Relaxed structures from a DFT study of these cases:
- tetrakis(ethylmethylamido)hafnium adsorbed on a full inhibitor layer of aniline (bound by aniline + OH* → C6H6N* + H2O; 4.2 per nm²) on amorphous HfO2 with 6.7 OH per nm²
- the reaction Hf(NEtMe)4 → HfC12H32N4(H)* (in which the surface's O-H bond parts, with what it took from the surface in brackets; Hf(NEtMe)4 = tetrakis(ethylmethylamido)hafnium) at a full inhibitor layer of aniline (bound by aniline + OH* → C6H6N* + H2O; 4.2 per nm²) on amorphous HfO2 with 6.7 OH per nm²
- the reaction O-H* + Hf(NEtMe)4 → O-Hf(NEtMe)3* + HNEtMe (Hf(NEtMe)4 = tetrakis(ethylmethylamido)hafnium) at a full inhibitor layer of aniline (bound by aniline + OH* → C6H6N* + H2O; 4.2 per nm²) on amorphous HfO2 with 6.7 OH per nm²
- the reaction [C6H5N]H* + Hf(NEtMe)4 → [C6H5N]Hf(NEtMe)3* + HNEtMe (Hf(NEtMe)4 = tetrakis(ethylmethylamido)hafnium) at a full inhibitor layer of aniline (bound by aniline + OH* → C6H6N* + H2O; 4.2 per nm²) on amorphous HfO2 with 6.7 OH per nm²
- tetrakis(ethylmethylamido)hafnium adsorbed on a full inhibitor layer of aniline (bound by aniline + OH* → C6H6N* + H2O; 4.2 per nm²), less one molecule per cell, on amorphous HfO2 with 6.7 OH per nm²
- the reaction Hf(NEtMe)4 → HfC12H32N4(H)* (in which the surface's O-H bond parts, with what it took from the surface in brackets; Hf(NEtMe)4 = tetrakis(ethylmethylamido)hafnium) at a full inhibitor layer of aniline (bound by aniline + OH* → C6H6N* + H2O; 4.2 per nm²), less one molecule per cell, on amorphous HfO2 with 6.7 OH per nm²
- the reaction [C6H5N]H* + Hf(NEtMe)4 → [C6H5N]Hf(NEtMe)3* + HNEtMe (Hf(NEtMe)4 = tetrakis(ethylmethylamido)hafnium) at a full inhibitor layer of aniline (bound by aniline + OH* → C6H6N* + H2O; 4.2 per nm²), less one molecule per cell, on amorphous HfO2 with 6.7 OH per nm²
- the reaction O-H* + Hf(NEtMe)4 → O-Hf(NEtMe)3* + HNEtMe (Hf(NEtMe)4 = tetrakis(ethylmethylamido)hafnium) at a full inhibitor layer of aniline (bound by aniline + OH* → C6H6N* + H2O; 4.2 per nm²), less one molecule per cell, on amorphous HfO2 with 6.7 OH per nm²

They can include metastable forms and reference structures, such as a clean host or a free molecule. Learned potentials proposed many of the starting structures, and made any amorphous part.

A slab (C42H71Hf29N9O58), relaxed in r2SCAN+rVV10 with the first 49 atoms held:
209
Lattice="11.0452 0 0 -0.3012 10.8186 0 0 0 35" pbc="T T F"
H 3.936 6.808 6
O 4.147 7.473 6.655
H 0.503 1.544 7.021
H 2.618 3.776 7.005
O 1.034 0.885 7.479
O 1.971 3.436 7.627
H 6.892 8.544 7.691
O 1.544 9.102 7.87
O 9.528 8.735 8.066
Hf 3.057 7.979 8.209
H 4.377 10.627 8.22
O 2.018 6.307 8.3
O 4.565 9.685 8.312
O 6.901 8.257 8.61
Hf -0.088 9.996 8.559
O 10.165 4.413 8.75
Hf 2.333 1.742 8.914
O 4.261 1.958 8.916
Hf 1.026 4.792 8.981
H 6.879 6.044 8.958
O 9.872 0.572 9.287
O 6.962 5.309 9.578
O 7.571 2.533 9.751
Hf 8.725 8.243 9.782
O 1.72 0.124 9.932
Hf 5.617 9.168 10.042
O 1.548 3.061 10.13
Hf 8.717 4.309 10.109
O 3.958 7.954 10.117
Hf 5.618 2.347 10.356
O 9.403 6.454 10.389
O 10.53 9.066 10.431
O 5.564 0.263 10.567
Hf 8.797 1.012 10.78
O 7.66 9.826 10.836
O 0.983 5.385 10.872
O 5.046 4.194 10.951
O 6.887 7.56 10.973
O 9.74 2.813 11.216
Hf 6.206 5.764 11.69
O 1.466 8.172 11.661
Hf 0.733 10.249 11.7
Hf -0.152 6.857 11.828
Hf 0.517 3.438 11.92
O 7.726 4.499 11.956
O 4.279 2.079 12.061
O 6.846 1.814 12.203
Hf 3.387 7.977 12.179
O 5.192 9.052 12.168
O 9.961 0.188 12.265
O 1.002 1.494 12.351
O 4.177 6.126 12.351
Hf 5.154 0.295 12.648
O 10.278 5.036 12.582
O 2.789 10.181 12.554
Hf 4.043 3.954 12.814
O 9.401 8.107 12.789
Hf 7.38 8.699 12.752
O 2.071 4.039 13.159
O 6.746 6.895 13.472
O 6.697 10.462 13.507
Hf 7.471 3.155 13.567
O 5.802 4.342 13.609
O 0.434 9.919 13.725
O 0.37 6.869 13.911
Hf 10.775 1.073 13.99
O -0.054 3.154 14.193
O 8.848 1.759 14.301
O 2.995 8.096 14.267
O 4.453 0.025 14.564
Hf 10.231 5.147 14.562
Hf 10.145 8.617 14.749
O 3.867 2.82 14.805
O 8.282 4.712 14.81
Hf 2.223 10.068 14.779
O 6.48 1.897 14.938
O 7.939 8.759 14.864
H 5.667 5.004 14.994
O 1.576 1.233 15.085
Hf 1.873 3.343 15.106
Hf 7.898 0.159 15.17
O 3.224 5.251 15.224
Hf 7.475 6.673 15.366
Hf 1.883 6.8 15.386
O 9.616 10.544 15.385
O 9.484 6.83 15.605
O 0.75 5.02 15.794
O 0.941 8.634 15.844
Hf 4.844 1.485 15.909
O 5.795 5.426 15.913
H 7.46 3.534 16.527
O 6.526 0.15 16.719
N 3.105 10.673 16.858
Hf 4.159 4.852 17.024
H 3.872 10.038 17.093
H 0.804 0.406 17.222
O 2.551 3.452 17.159
N 6.865 7.504 17.206
N 2.741 6.676 17.442
H 5.888 7.325 17.407
H 3.485 7.375 17.517
H 6.309 10.427 17.524
C 7.55 3.317 17.578
H 9.65 3.741 17.611
H 9.435 8.142 17.636
N 5.14 2.872 17.681
H 2.231 2.852 17.847
H 0.472 5.401 18.042
C 2.782 0.271 18.056
C 1.421 0.595 18.091
C 8.784 3.445 18.199
C 7.354 8.374 18.154
C 6.417 2.956 18.31
C 8.725 8.667 18.266
H 4.482 2.568 18.403
H 6.101 5.905 18.624
C 1.927 6.883 18.59
N 5.126 5.638 18.728
C 0.761 6.135 18.785
H 5.429 8.717 19.062
C 6.483 8.99 19.08
H 4.591 0.199 19.229
C 3.534 0.459 19.23
C 0.854 1.142 19.239
H 10.841 1.379 19.236
C 9.189 9.536 19.241
H 10.256 9.705 19.317
H 3.185 8.422 19.406
C 2.282 7.836 19.547
C 8.915 3.216 19.565
C 6.557 2.706 19.676
H 2.894 4.501 19.655
C -0.016 6.34 19.918
H 10.117 5.767 20.043
C 6.96 9.865 20.049
H 9.875 3.338 20.051
C 4.824 5.404 20.053
C 8.316 10.159 20.13
H 5.683 2.45 20.266
C 7.793 2.842 20.293
C 2.958 0.992 20.376
C 1.613 1.354 20.385
C 3.625 4.766 20.417
C 1.507 8.029 20.68
H 6.261 10.309 20.749
H 6.647 6.244 20.829
H 8.988 0.024 20.884
C 0.353 7.279 20.875
C 5.712 5.754 21.088
H 3.567 1.138 21.262
H 1.16 1.774 21.276
H 7.87 2.67 21.359
H 1.808 8.772 21.411
C 3.33 4.498 21.745
H 10.784 7.437 21.754
H 2.39 4.014 21.985
H 6.604 1.071 22.244
H 0.079 4.141 22.235
H 10.006 2.767 22.302
H 9.375 4.411 22.348
H 10.724 9.974 22.303
C 5.413 5.475 22.411
H 5.284 2.176 22.681
C 10.196 3.773 22.705
C 4.218 4.846 22.757
H 1.973 0.256 22.936
C 6.013 1.464 23.074
H 6.121 5.755 23.184
H 9.336 9.983 23.398
C 10.426 10.048 23.361
H 5.468 0.631 23.524
H 7.315 3.082 23.644
H 9.512 6.349 23.573
H 1.83 2.647 23.667
H 3.983 4.633 23.793
C 1.608 0.51 23.944
H -0.21 9.161 23.871
N 0.157 0.462 23.963
C 6.92 2.161 24.086
N 10.302 3.721 24.15
H 3.262 1.846 24.329
C 2.17 1.864 24.347
H 0.636 5.296 24.273
N 8.038 1.359 24.543
H 6.925 10.202 24.496
C 9.712 6.1 24.617
H 1.718 10.547 24.608
C 10.735 4.971 24.74
Hf 9.99 1.846 24.876
H 6.301 2.475 24.946
H 8.765 5.814 25.081
H 10.077 7.006 25.107
C 7.636 0.125 25.195
H 1.863 2.149 25.359
H 8.195 10.471 25.687
H -0.092 4.794 25.798
H 6.879 0.304 25.976
H 8.768 3.959 26.573
H 0.952 0.422 26.698
N 10.409 1.792 26.881
H 7.731 2.582 26.968
C 8.48 3.267 27.371
C 0.428 0.997 27.464
C 9.682 2.511 27.911
H 1.169 1.624 27.984
H 0.036 0.282 28.203
H 8.011 3.857 28.161
H 10.361 3.217 28.419
H 9.344 1.809 28.691

A slab (C42H71Hf29N9O58), relaxed in r2SCAN+rVV10 with the first 49 atoms held:
209
Lattice="11.0452 0 0 -0.3012 10.8186 0 0 0 35" pbc="T T F"
H 3.936 6.808 6
O 4.147 7.473 6.655
H 0.503 1.544 7.021
H 2.618 3.776 7.005
O 1.034 0.885 7.479
O 1.971 3.436 7.627
H 6.892 8.544 7.691
O 1.544 9.102 7.87
O 9.528 8.735 8.066
Hf 3.057 7.979 8.209
H 4.377 10.627 8.22
O 2.018 6.307 8.3
O 4.565 9.685 8.312
O 6.901 8.257 8.61
Hf -0.088 9.996 8.559
O 10.165 4.413 8.75
Hf 2.333 1.742 8.914
O 4.261 1.958 8.916
Hf 1.026 4.792 8.981
H 6.879 6.044 8.958
O 9.872 0.572 9.287
O 6.962 5.309 9.578
O 7.571 2.533 9.751
Hf 8.725 8.243 9.782
O 1.72 0.124 9.932
Hf 5.617 9.168 10.042
O 1.548 3.061 10.13
Hf 8.717 4.309 10.109
O 3.958 7.954 10.117
Hf 5.618 2.347 10.356
O 9.403 6.454 10.389
O 10.53 9.066 10.431
O 5.564 0.263 10.567
Hf 8.797 1.012 10.78
O 7.66 9.826 10.836
O 0.983 5.385 10.872
O 5.046 4.194 10.951
O 6.887 7.56 10.973
O 9.74 2.813 11.216
Hf 6.206 5.764 11.69
O 1.466 8.172 11.661
Hf 0.733 10.249 11.7
Hf -0.152 6.857 11.828
Hf 0.517 3.438 11.92
O 7.726 4.499 11.956
O 4.279 2.079 12.061
O 6.846 1.814 12.203
Hf 3.387 7.977 12.179
O 5.192 9.052 12.168
O 9.965 0.189 12.261
O 1.005 1.494 12.35
O 4.178 6.127 12.351
Hf 5.151 0.293 12.647
O 10.276 5.036 12.58
O 2.79 10.182 12.552
Hf 4.045 3.955 12.815
O 9.396 8.11 12.79
Hf 7.375 8.694 12.757
O 2.072 4.041 13.156
O 6.745 6.889 13.474
O 6.697 10.46 13.511
Hf 7.476 3.153 13.567
O 5.805 4.339 13.613
O 0.435 9.919 13.723
O 0.37 6.871 13.907
Hf 10.775 1.072 13.985
O -0.053 3.153 14.189
O 8.849 1.755 14.302
O 2.994 8.101 14.264
O 4.449 0.028 14.564
Hf 10.232 5.146 14.561
Hf 10.14 8.615 14.748
O 3.866 2.826 14.802
O 8.285 4.698 14.823
Hf 2.217 10.074 14.782
O 6.488 1.906 14.942
O 7.928 8.748 14.877
H 5.692 4.957 15.012
O 1.573 1.234 15.085
Hf 1.873 3.348 15.1
Hf 7.898 0.154 15.175
O 3.221 5.258 15.217
Hf 7.476 6.655 15.373
Hf 1.884 6.806 15.38
O 9.616 10.541 15.371
O 9.486 6.824 15.595
O 0.752 5.02 15.788
O 0.94 8.639 15.841
Hf 4.85 1.489 15.904
O 5.813 5.385 15.932
H 7.567 3.407 16.627
O 6.51 0.159 16.709
N 3.1 10.688 16.87
Hf 4.154 4.859 17.017
H 3.862 10.048 17.106
O 2.551 3.47 17.153
N 6.898 7.425 17.249
H 0.844 0.58 17.257
N 2.756 6.695 17.433
H 3.51 7.383 17.509
H 9.411 8.313 17.465
H 6.28 10.427 17.509
H 5.982 7.123 17.565
N 5.141 2.871 17.667
C 7.567 3.283 17.7
H 2.213 2.884 17.847
H 9.653 3.731 17.882
H 0.464 5.446 18.019
C 2.817 0.33 18.069
C 1.479 0.742 18.119
C 7.355 8.408 18.092
C 8.69 8.845 18.074
H 4.453 2.58 18.365
C 6.376 2.986 18.366
C 8.741 3.479 18.417
C 1.869 6.995 18.505
C 0.691 6.265 18.69
N 5.035 5.583 18.795
H 6.051 5.639 18.774
C 9.121 9.867 18.905
H 10.165 10.148 18.875
C 6.489 9.02 19.028
H 5.47 8.648 19.116
H 4.629 0.154 19.223
C 3.593 0.484 19.233
C 0.97 1.363 19.259
H 10.979 1.685 19.263
H 3.071 8.609 19.25
C 2.151 8.047 19.377
H 2.757 4.59 19.736
C -0.177 6.596 19.724
C 6.402 2.863 19.757
C 8.757 3.371 19.804
H 9.947 6.034 19.841
C 8.249 10.492 19.789
C 6.934 10.042 19.857
C 4.586 5.674 20.105
H 5.475 2.668 20.286
H 8.885 0.485 20.423
C 3.074 1.084 20.372
C 1.764 1.554 20.385
H 9.674 3.54 20.356
C 1.284 8.371 20.407
C 7.576 3.056 20.47
C 3.354 5.114 20.478
C 0.109 7.65 20.585
H 6.245 10.493 20.562
H 6.317 6.716 20.851
C 5.346 6.302 21.108
H 1.526 9.198 21.065
H 3.7 1.2 21.251
H 1.369 2.05 21.261
H 10.461 7.917 21.373
H 7.552 2.962 21.551
C 2.868 5.241 21.771
H 10.114 1.668 22.038
H 1.898 4.821 22.016
H 5.936 0.983 22.106
C 4.861 6.411 22.403
H 5.346 3.299 22.536
C 3.613 5.898 22.745
H 9.436 3.135 22.755
H 8.499 5.634 22.779
C 10.157 2.322 22.925
H 0.103 2.8 22.945
H 6.469 9.591 22.902
H 7.78 10.771 22.859
C 6.117 0.811 23.183
H 5.469 6.903 23.155
H 9.681 6.857 23.281
C 6.837 10.517 23.346
H 10.153 10.538 23.468
H 5.146 0.479 23.594
H 1.513 1.056 23.594
C 5.497 3.075 23.603
C 8.866 6.219 23.627
N 6.508 2.054 23.814
H 3.233 5.998 23.754
H 4.519 2.767 24.007
H 8.055 6.87 23.961
N 9.841 1.607 24.143
H 5.777 4.015 24.08
C 10.614 0.397 24.327
H 10.195 4.71 24.386
H 7.044 10.32 24.404
C 1.069 0.623 24.494
C 9.346 5.299 24.748
H 1.278 10.495 24.686
Hf 8.156 2.377 24.988
N 8.328 4.393 25.247
H 9.922 10.696 25.208
H 1.271 1.299 25.328
H 6.721 5.773 25.524
H 9.735 5.913 25.578
H 5.877 0.615 26.095
C 7.337 5.051 26.079
H 6.651 4.315 26.512
N 7.715 1.409 26.74
H 10.425 1.854 26.943
H 7.808 5.591 26.915
C 6.515 0.631 26.98
H 6.452 10.409 27.249
H 9.578 3.318 27.464
C 9.805 2.283 27.736
H 5.923 1.047 27.81
C 8.534 1.475 27.937
H 8.799 0.455 28.26
H 10.4 2.3 28.65
H 7.953 1.911 28.767

A slab (C42H71Hf29N9O58), relaxed in r2SCAN+rVV10 with the first 49 atoms held:
209
Lattice="11.0452 0 0 -0.3012 10.8186 0 0 0 35" pbc="T T F"
H 3.936 6.808 6
O 4.147 7.473 6.655
H 0.503 1.544 7.021
H 2.618 3.776 7.005
O 1.034 0.885 7.479
O 1.971 3.436 7.627
H 6.892 8.544 7.691
O 1.544 9.102 7.87
O 9.528 8.735 8.066
Hf 3.057 7.979 8.209
H 4.377 10.627 8.22
O 2.018 6.307 8.3
O 4.565 9.685 8.312
O 6.901 8.257 8.61
Hf -0.088 9.996 8.559
O 10.165 4.413 8.75
Hf 2.333 1.742 8.914
O 4.261 1.958 8.916
Hf 1.026 4.792 8.981
H 6.879 6.044 8.958
O 9.872 0.572 9.287
O 6.962 5.309 9.578
O 7.571 2.533 9.751
Hf 8.725 8.243 9.782
O 1.72 0.124 9.932
Hf 5.617 9.168 10.042
O 1.548 3.061 10.13
Hf 8.717 4.309 10.109
O 3.958 7.954 10.117
Hf 5.618 2.347 10.356
O 9.403 6.454 10.389
O 10.53 9.066 10.431
O 5.564 0.263 10.567
Hf 8.797 1.012 10.78
O 7.66 9.826 10.836
O 0.983 5.385 10.872
O 5.046 4.194 10.951
O 6.887 7.56 10.973
O 9.74 2.813 11.216
Hf 6.206 5.764 11.69
O 1.466 8.172 11.661
Hf 0.733 10.249 11.7
Hf -0.152 6.857 11.828
Hf 0.517 3.438 11.92
O 7.726 4.499 11.956
O 4.279 2.079 12.061
O 6.846 1.814 12.203
Hf 3.387 7.977 12.179
O 5.192 9.052 12.168
O 9.962 0.188 12.265
O 4.178 6.126 12.35
O 1.002 1.495 12.352
Hf 5.154 0.294 12.648
O 10.277 5.036 12.582
O 2.789 10.181 12.555
Hf 4.043 3.953 12.812
O 9.4 8.108 12.788
Hf 7.38 8.699 12.751
O 2.071 4.041 13.16
O 6.746 6.894 13.471
O 6.698 10.461 13.506
Hf 7.471 3.155 13.568
O 5.801 4.339 13.611
O 0.433 9.919 13.725
O 0.369 6.87 13.911
Hf 10.776 1.074 13.99
O -0.054 3.154 14.194
O 8.848 1.758 14.3
O 2.994 8.096 14.267
O 4.453 0.025 14.565
Hf 10.231 5.147 14.561
Hf 10.143 8.617 14.748
O 3.866 2.821 14.808
O 8.281 4.711 14.809
Hf 2.222 10.069 14.778
O 6.48 1.895 14.937
O 7.939 8.757 14.863
H 5.668 4.999 14.991
O 1.576 1.234 15.085
Hf 1.873 3.345 15.106
Hf 7.898 0.158 15.171
O 3.223 5.253 15.225
Hf 7.474 6.671 15.365
Hf 1.88 6.802 15.387
O 9.616 10.543 15.384
O 9.484 6.829 15.603
O 0.75 5.02 15.794
O 0.94 8.635 15.844
Hf 4.845 1.485 15.91
O 5.795 5.422 15.912
H 7.446 3.544 16.526
O 6.526 0.147 16.722
N 3.106 10.675 16.859
Hf 4.157 4.851 17.022
H 3.873 10.039 17.089
H 0.813 0.439 17.223
O 2.544 3.456 17.161
N 6.867 7.502 17.206
N 2.737 6.676 17.444
H 5.888 7.33 17.402
H 3.48 7.374 17.523
H 6.315 10.432 17.531
C 7.54 3.321 17.576
H 9.639 3.749 17.603
H 9.437 8.144 17.62
N 5.132 2.869 17.684
H 2.239 2.832 17.834
H 0.466 5.4 18.036
C 2.786 0.265 18.061
C 1.428 0.605 18.097
C 8.776 3.446 18.192
C 7.359 8.371 18.151
C 6.411 2.952 18.31
C 8.731 8.665 18.256
H 4.477 2.564 18.408
H 6.097 5.902 18.619
C 1.921 6.877 18.592
N 5.123 5.636 18.726
C 0.754 6.13 18.782
H 5.44 8.71 19.074
C 6.494 8.983 19.086
H 4.591 0.157 19.236
C 3.537 0.427 19.239
H 10.854 1.389 19.25
C 9.2 9.533 19.23
C 0.864 1.139 19.253
H 10.267 9.705 19.297
H 3.178 8.412 19.417
C 8.914 3.206 19.555
C 2.275 7.826 19.554
C 6.557 2.694 19.674
H 2.899 4.493 19.663
C -0.025 6.331 19.915
H 9.876 3.327 20.038
H 10.107 5.758 20.035
C 4.821 5.415 20.053
C 6.976 9.855 20.055
C 8.332 10.152 20.127
H 5.685 2.433 20.265
C 7.796 2.824 20.286
C 2.963 0.945 20.393
C 1.622 1.323 20.404
C 3.625 4.775 20.424
C 1.498 8.015 20.687
H 6.639 6.274 20.822
H 6.282 10.296 20.762
H 9.008 0.017 20.879
C 0.343 7.265 20.877
C 5.706 5.783 21.085
H 3.57 1.068 21.283
H 1.171 1.734 21.301
H 7.88 2.64 21.351
H 1.799 8.755 21.421
C 3.327 4.526 21.754
H 10.774 7.418 21.757
H 2.389 4.041 21.998
H 6.505 1.106 22.216
H 10.085 2.802 22.275
H 0.075 4.242 22.298
H 9.355 4.407 22.275
C 5.404 5.522 22.412
H 10.692 9.966 22.355
H 5.18 2.201 22.664
C 10.182 3.815 22.691
C 4.211 4.892 22.764
H 1.91 0.267 23.001
C 5.915 1.49 23.052
H 6.11 5.815 23.182
H 9.263 10.017 23.394
C 10.354 10.072 23.398
H 5.377 0.652 23.5
H 9.237 6.326 23.5
H 1.747 2.677 23.648
H 7.212 3.113 23.619
H 3.974 4.694 23.803
N 0.072 0.5 23.981
C 1.524 0.551 23.993
H 10.736 9.196 23.95
C 6.822 2.19 24.061
N 10.176 3.76 24.14
C 2.072 1.92 24.364
H 3.164 1.906 24.373
H 0.374 5.436 24.363
N 7.946 1.394 24.515
H 6.857 10.227 24.451
C 9.373 6.086 24.556
H 1.622 10.611 24.691
C 10.468 5.038 24.759
Hf 9.889 1.885 24.875
H 6.202 2.5 24.924
H 8.418 5.719 24.942
H 9.624 7.014 25.076
C 7.553 0.152 25.157
H 1.74 2.241 25.357
H 8.116 10.506 25.654
H 10.62 4.875 25.831
H 6.789 0.318 25.934
H 8.546 3.98 26.595
H 0.861 0.553 26.722
N 10.258 1.855 26.89
H 7.56 2.549 26.919
C 8.266 3.253 27.364
C 0.301 1.1 27.483
C 9.485 2.531 27.914
H 1.007 1.754 28.02
H 10.973 0.363 28.211
H 7.752 3.796 28.158
H 10.129 3.253 28.447
H 9.158 1.804 28.677

A slab (C42H71Hf29N9O58), relaxed in r2SCAN+rVV10 with the first 49 atoms held:
209
Lattice="11.0452 0 0 -0.3012 10.8186 0 0 0 35" pbc="T T F"
H 3.936 6.808 6
O 4.147 7.473 6.655
H 0.503 1.544 7.021
H 2.618 3.776 7.005
O 1.034 0.885 7.479
O 1.971 3.436 7.627
H 6.892 8.544 7.691
O 1.544 9.102 7.869
O 9.528 8.735 8.066
Hf 3.057 7.979 8.209
H 4.377 10.627 8.22
O 2.018 6.307 8.3
O 4.565 9.685 8.311
O 6.901 8.257 8.61
Hf -0.088 9.996 8.559
O 10.165 4.413 8.75
Hf 2.333 1.742 8.914
O 4.261 1.958 8.916
Hf 1.026 4.792 8.981
H 6.879 6.044 8.958
O 9.872 0.572 9.287
O 6.962 5.309 9.578
O 7.571 2.533 9.751
Hf 8.725 8.243 9.782
O 1.72 0.124 9.932
Hf 5.617 9.168 10.042
O 1.548 3.061 10.13
Hf 8.717 4.309 10.109
O 3.958 7.954 10.117
Hf 5.618 2.347 10.356
O 9.403 6.454 10.389
O 10.53 9.066 10.431
O 5.564 0.263 10.567
Hf 8.797 1.012 10.78
O 7.66 9.826 10.836
O 0.983 5.385 10.872
O 5.046 4.194 10.951
O 6.887 7.56 10.973
O 9.74 2.813 11.216
Hf 6.206 5.764 11.69
O 1.466 8.172 11.661
Hf 0.733 10.249 11.7
Hf -0.152 6.857 11.828
Hf 0.517 3.438 11.92
O 7.726 4.499 11.956
O 4.279 2.079 12.061
O 6.846 1.814 12.203
Hf 3.387 7.977 12.179
O 5.192 9.052 12.168
O 9.974 0.182 12.25
O 1.007 1.501 12.379
O 4.13 6.14 12.358
O 10.308 5.045 12.626
O 2.781 10.157 12.582
Hf 5.183 0.327 12.652
Hf 3.998 3.949 12.735
O 9.396 8.095 12.782
Hf 7.362 8.709 12.757
O 2.04 4.106 13.221
O 6.723 6.913 13.433
O 5.757 4.392 13.524
O 6.669 10.474 13.544
Hf 7.397 3.195 13.619
O 0.416 9.892 13.739
O 0.409 6.886 13.945
Hf 10.714 1.058 13.992
O 8.796 1.759 14.258
O -0.056 3.119 14.263
O 2.996 8.081 14.337
O 4.359 0.294 14.513
O 3.853 2.968 14.587
Hf 10.311 5.11 14.598
O 8.315 4.746 14.718
Hf 10.064 8.602 14.737
Hf 2.245 10.149 14.727
O 7.923 8.733 14.843
O 1.543 1.164 15.103
O 6.442 2.008 15.059
H 5.473 5.096 15.141
Hf 7.827 0.223 15.207
Hf 1.934 3.186 15.16
Hf 7.425 6.621 15.321
O 9.554 10.541 15.371
Hf 1.805 6.984 15.49
O 9.518 6.799 15.616
O 1.042 5.01 15.703
O 5.72 5.634 15.918
O 0.881 8.635 15.939
Hf 4.678 1.705 15.983
O 5.985 10.785 16.557
H 4.026 10.104 16.816
N 3.156 10.634 16.756
O 3.103 2.962 16.918
H 7.221 4.772 17.222
N 3.118 6.139 17.189
H 4.003 6.648 17.158
N 6.943 7.498 17.216
H 9.658 4.885 17.259
H 6.108 10.188 17.31
H 0.912 0.197 17.445
H 5.965 7.318 17.415
C 7.782 3.901 17.515
C 9.172 3.931 17.462
H -0.044 2.791 17.637
H 9.517 8.128 17.592
C 9.916 2.787 17.684
N 5.658 2.696 17.869
C 7.082 2.756 17.88
H 0.721 5.255 17.912
C 2.967 0.046 18.047
C 9.236 1.629 18.051
C 7.856 1.627 18.2
C 7.449 8.34 18.166
C 1.608 0.276 18.274
H 9.773 0.714 18.254
Hf 4.039 4.245 18.302
H 6.238 5.613 18.333
C 2.318 6.649 18.263
C 8.824 8.61 18.273
H 5.388 1.953 18.52
C 1.056 6.088 18.514
H 7.38 0.736 18.584
H 3.735 8.121 18.909
N 5.514 5.534 19.04
H 4.601 10.721 18.983
C 3.849 0.12 19.136
C 2.759 7.689 19.087
H 5.552 8.682 19.122
C 6.608 8.929 19.14
C 9.316 9.357 19.328
H 10.385 9.493 19.393
C 0.257 6.587 19.534
C 1.164 0.568 19.55
H 0.112 0.735 19.722
H 0.888 3.205 19.75
H 8.088 5.637 19.666
H 10.314 6.172 19.684
O 3.394 3.764 20.02
C 1.98 8.135 20.137
C 6.05 6.05 20.214
C 7.115 9.671 20.195
H 10.582 4.198 20.321
C 8.482 9.898 20.302
C 3.389 0.418 20.409
C 7.445 6.076 20.423
C 0.718 7.599 20.359
H 5.702 1.878 20.487
C 2.037 0.644 20.628
H 10.589 2.474 20.634
C 0.196 3.357 20.577
H 2.36 8.913 20.782
H 7.212 2.727 20.886
H 6.433 10.047 20.951
H 4.16 6.593 21.064
H 8.889 10.472 21.128
H 4.088 0.435 21.235
C 5.233 6.602 21.209
H 0.104 7.969 21.171
C 6.281 2.317 21.297
H 5.43 4.12 21.298
C 7.988 6.676 21.546
H 1.665 0.848 21.625
H 9.065 6.701 21.668
N 0.916 3.613 21.805
H 2.041 6.122 21.928
H 6.539 1.525 21.998
Hf 2.967 3.398 22.047
N 5.484 3.354 21.97
C 5.789 7.203 22.33
H 9.246 2.979 22.367
H 10.584 5.062 22.436
C 7.166 7.255 22.508
C -0.002 4.13 22.809
H 7.224 4.257 22.751
H 2.629 9.953 22.752
C 2.414 6.209 22.949
H 4.857 0.822 23.046
H 3.089 7.074 22.98
C 6.24 3.934 23.11
H 5.134 7.642 23.074
C 9.919 3.174 23.203
H 5.694 4.826 23.404
N 3.043 4.969 23.358
H 7.592 7.74 23.379
N 3.096 1.86 23.454
H 10.32 2.218 23.546
H 1.552 6.454 23.59
C 4.011 0.769 23.736
H 0.561 4.407 23.703
C 3.113 10.177 23.703
H 3.906 9.442 23.863
H 9.322 3.607 24.009
H 6.965 2.11 24.069
H 1.291 1.022 24.252
C 6.399 3.014 24.301
C 2.008 1.839 24.422
H 1.443 2.77 24.401
H 2.376 10.036 24.496
H 4.444 0.902 24.743
H 5.43 2.723 24.702
C 3.247 4.911 24.798
H 3.69 3.944 25.044
H 5.112 6.033 24.972
H 6.946 3.544 25.083
H 3.661 7.011 25.217
H 2.265 4.945 25.306
H 2.399 1.722 25.445
C 4.104 6.028 25.391
H 4.186 5.892 26.472
